Relaxed surfaces of NbNiGe (Pnma)

Miller indices refer to the conventional cell with roughly a = 6.3 Å, b = 3.8 Å, c = 7.2 Å. A slab's termination, or an adsorbate's site, needn't be the most stable one. Unless it was free, the lattice is the bulk crystal's, which may come from another functional.

A (210) slab (20 Ge, 20 Nb and 20 Ni atoms), relaxed in r2SCAN:
60
Lattice="7.1733 0 0 0 9.8007 0 0 0 25.9506" pbc="T T F"
Ge 2.721 2.352 7.344
Ge 0.866 7.252 7.344
Nb 1.435 4.666 7.829
Nb 2.152 9.566 7.829
Ni 0.456 1.829 8.147
Ni 3.131 6.729 8.147
Ni 3.992 4.192 8.336
Ni 6.768 9.092 8.336
Ge 6.278 3.7 8.555
Ge 4.482 8.6 8.555
Nb 4.869 1.422 8.702
Nb 5.891 6.322 8.702
Ge 0.829 0.393 9.962
Ge 2.758 5.293 9.962
Nb 2.297 2.641 10.055
Nb 1.29 7.541 10.055
Ni 0.431 4.713 10.384
Ni 3.155 9.613 10.384
Ni 6.694 2.211 10.65
Ni 4.066 7.112 10.65
Nb 4.916 4.224 11.031
Nb 5.844 9.124 11.031
Ge 4.418 1.596 11.287
Ge 6.342 6.496 11.287
Ge 0.858 3.295 12.256
Ge 2.728 8.195 12.256
Nb 1.271 0.662 12.525
Nb 2.316 5.562 12.525
Ni 3.114 2.781 12.834
Ni 0.473 7.681 12.834
Ni 4.059 0.097 13.117
Ni 6.701 4.998 13.117
Nb 5.902 2.216 13.425
Nb 4.858 7.117 13.425
Ge 4.445 4.484 13.695
Ge 6.315 9.384 13.695
Ge 2.756 1.283 14.663
Ge 0.831 6.183 14.663
Nb 1.33 3.555 14.92
Nb 2.257 8.455 14.92
Ni 0.479 0.667 15.301
Ni 3.108 5.567 15.301
Ni 4.018 3.066 15.567
Ni 6.742 7.966 15.567
Nb 4.876 0.237 15.895
Nb 5.884 5.138 15.895
Ge 6.344 2.486 15.989
Ge 4.416 7.386 15.989
Nb 2.305 1.457 17.249
Nb 1.282 6.357 17.249
Ge 2.691 4.079 17.395
Ge 0.896 8.979 17.395
Ni 0.405 3.587 17.614
Ni 3.182 8.487 17.614
Ni 6.718 1.049 17.803
Ni 4.042 5.95 17.803
Nb 5.021 3.113 18.121
Nb 5.739 8.013 18.121
Ge 4.453 0.527 18.607
Ge 6.307 5.427 18.607

A (112) slab (20 Ge, 20 Nb and 20 Ni atoms), relaxed in r2SCAN:
60
Lattice="7.3306 0 0 -3.4824 9.6471 0 0 0 25.6599" pbc="T T F"
Ge -0.8 4.541 7.337
Ge 2.145 2.076 7.416
Ni 0.582 6.387 7.699
Nb 4.113 3.776 7.985
Nb 2.609 8.704 8.092
Ni -2.113 9.572 8.052
Ni 4.311 1.147 8.159
Ge -0.015 8.602 8.177
Ge 2.846 6.067 8.274
Nb -0.417 2.024 8.369
Nb -1.977 6.787 8.418
Ni 1.361 4.124 8.544
Ni -1.099 4.454 9.745
Ge 0.245 0.013 10.008
Nb 2.282 1.804 10.132
Ge 4.9 2.504 10.071
Nb 0.79 6.567 10.146
Ni 3.462 7.397 10.332
Ni -1.126 8.609 10.425
Nb 1.46 9.475 10.518
Nb 3.467 4.678 10.652
Ge 0.907 3.957 10.878
Ge -1.778 6.412 11.014
Ni -0.393 2.016 11.107
Ge 2.947 0.372 12.303
Ni 4.236 2.307 12.253
Ge 2.171 7.518 12.28
Nb -1.166 4.359 12.614
Nb -3.107 9.269 12.591
Ni 1.549 5.318 12.732
Ni 4.223 6.486 12.928
Nb -0.392 7.445 13.046
Nb 1.549 2.535 13.068
Ge 6.308 1.785 13.357
Ge 3.602 4.286 13.38
Ni 1.536 9.497 13.407
Ni 2.318 0.141 14.553
Ge 0.22 5.392 14.645
Ge -2.465 7.847 14.782
Nb 2.306 7.126 15.008
Nb 4.313 2.329 15.142
Ni -0.432 3.195 15.235
Ni 2.31 4.407 15.328
Nb 6.972 0.352 15.528
Nb 4.983 5.237 15.513
Ge 0.873 9.3 15.589
Ge 1.679 2.143 15.652
Ni -0.459 7.349 15.915
Ni 4.411 7.68 17.116
Nb 0.418 5.017 17.242
Nb 2.342 0.133 17.291
Ge 2.926 5.736 17.386
Ni 4.944 1.01 17.501
Ge 5.787 3.202 17.483
Ni 0.554 2.232 17.608
Nb 3.164 3.1 17.568
Nb 1.659 8.028 17.675
Ni 5.19 5.417 17.961
Ge 7.11 0.081 18.244
Ge -0.758 7.263 18.323

A (013) slab (24 Ge, 24 Nb and 24 Ni atoms), relaxed in r2SCAN:
72
Lattice="6.2955 0 0 0 13.3567 0 0 0 25.7511" pbc="T T F"
Ge 1.582 1.837 7.399
Ge 1.565 8.515 7.399
Nb 6.292 6.368 7.721
Nb 3.151 13.046 7.721
Ge 4.576 4.391 7.788
Ge 4.867 11.07 7.788
Ni 3.901 2.119 8.022
Ni 2.224 4.04 7.954
Ni 5.542 8.797 8.022
Ni 0.924 10.718 7.954
Nb 6.144 0.033 8.354
Nb 3.299 6.712 8.354
Nb 0.06 3.008 9.306
Nb 3.087 9.687 9.306
Ni 2.134 1.092 9.71
Ge 1.367 5.412 9.678
Ni 1.014 7.77 9.71
Ge 1.781 12.091 9.678
Ni 5.269 5.539 9.942
Ni 4.174 12.218 9.942
Ge 4.502 1.217 10.056
Ge 4.941 7.895 10.056
Nb 3.276 3.628 10.284
Nb 6.167 10.306 10.284
Nb 3.046 6.56 11.397
Nb 0.102 13.238 11.397
Ge 1.373 2.262 11.633
Ge 1.775 8.94 11.633
Ni 0.975 4.542 11.779
Ni 2.172 11.22 11.779
Ni 5.32 2.441 11.961
Ni 4.123 9.12 11.961
Ge 4.914 4.747 12.108
Ge 4.529 11.426 12.108
Nb 3.27 0.465 12.318
Nb 6.174 7.143 12.318
Nb 3.026 3.388 13.433
Nb 0.122 10.066 13.433
Ge 1.766 5.784 13.643
Ge 1.381 12.462 13.643
Ni 0.975 1.411 13.79
Ni 2.172 8.089 13.79
Ni 4.123 5.989 13.972
Ni 5.32 12.667 13.972
Ge 4.922 1.591 14.118
Ge 4.521 8.269 14.118
Nb 6.193 3.971 14.354
Nb 3.25 10.649 14.354
Nb 3.019 0.225 15.468
Nb 0.129 6.903 15.468
Ge 1.794 2.636 15.695
Ge 1.354 9.314 15.695
Ni 2.122 4.991 15.81
Ni 1.026 11.67 15.81
Ni 4.162 2.76 16.041
Ni 5.282 9.439 16.041
Ge 4.515 5.118 16.073
Ge 4.928 11.797 16.073
Nb 6.235 0.844 16.445
Nb 3.208 7.523 16.445
Nb 0.151 3.819 17.397
Nb 2.997 10.497 17.397
Ni 2.394 1.733 17.729
Ni 0.753 8.412 17.729
Ni 5.372 6.491 17.797
Ni 4.071 13.169 17.797
Nb 3.144 4.163 18.03
Ge 1.429 6.139 17.963
Nb 0.004 10.842 18.03
Ge 1.719 12.818 17.963
Ge 4.713 2.016 18.352
Ge 4.73 8.694 18.352

A (012) slab (16 Ge, 16 Nb and 16 Ni atoms), relaxed in r2SCAN:
48
Lattice="6.2955 0 0 0 10.3863 0 0 0 24.4246" pbc="T T F"
Ge 4.805 0.102 7.518
Ge 1.459 7.81 7.51
Ni 0.879 10.068 7.703
Nb 6.172 2.384 7.783
Ni 5.46 8.228 8.046
Nb 0.108 5.638 8.214
Ni 1.942 3.859 8.632
Ge 4.356 4 8.691
Nb 3.196 6.336 8.809
Ge 1.947 1.457 8.858
Nb 3.046 9.36 9.159
Ni 4.169 1.659 9.312
Ni 0.984 7.589 9.951
Nb 6.197 10.22 9.97
Ge 4.938 7.77 10.211
Nb 0.119 2.887 10.436
Ge 1.362 5.317 10.474
Ni 5.27 5.454 10.563
Ni 2.254 1.026 11.143
Nb 3.294 3.646 11.233
Ge 4.597 1.317 11.607
Ge 1.77 9.16 11.576
Ni 4.158 9.426 11.727
Nb 3.064 6.787 11.844
Nb 6.212 7.434 12.58
Ni 1.01 4.796 12.698
Ge 1.449 2.518 12.818
Ge 4.917 5.061 12.848
Nb 0.146 0.189 13.192
Ni 5.402 2.809 13.281
Ni 2.123 8.767 13.861
Nb 3.267 0.948 13.988
Ge 4.51 8.904 13.95
Ge 1.79 6.451 14.213
Nb 3.049 4.001 14.455
Ni 4.132 6.632 14.474
Ni 1.021 2.176 15.113
Nb 6.194 4.861 15.266
Ge 5.095 2.378 15.567
Nb 0.048 7.885 15.616
Ge 1.208 10.221 15.733
Ni 5.09 10.363 15.793
Nb 3.256 8.583 16.21
Ni 2.313 5.994 16.379
Nb 3.025 1.451 16.642
Ni 4.027 4.154 16.722
Ge 1.657 3.733 16.906
Ge 4.606 6.412 16.914
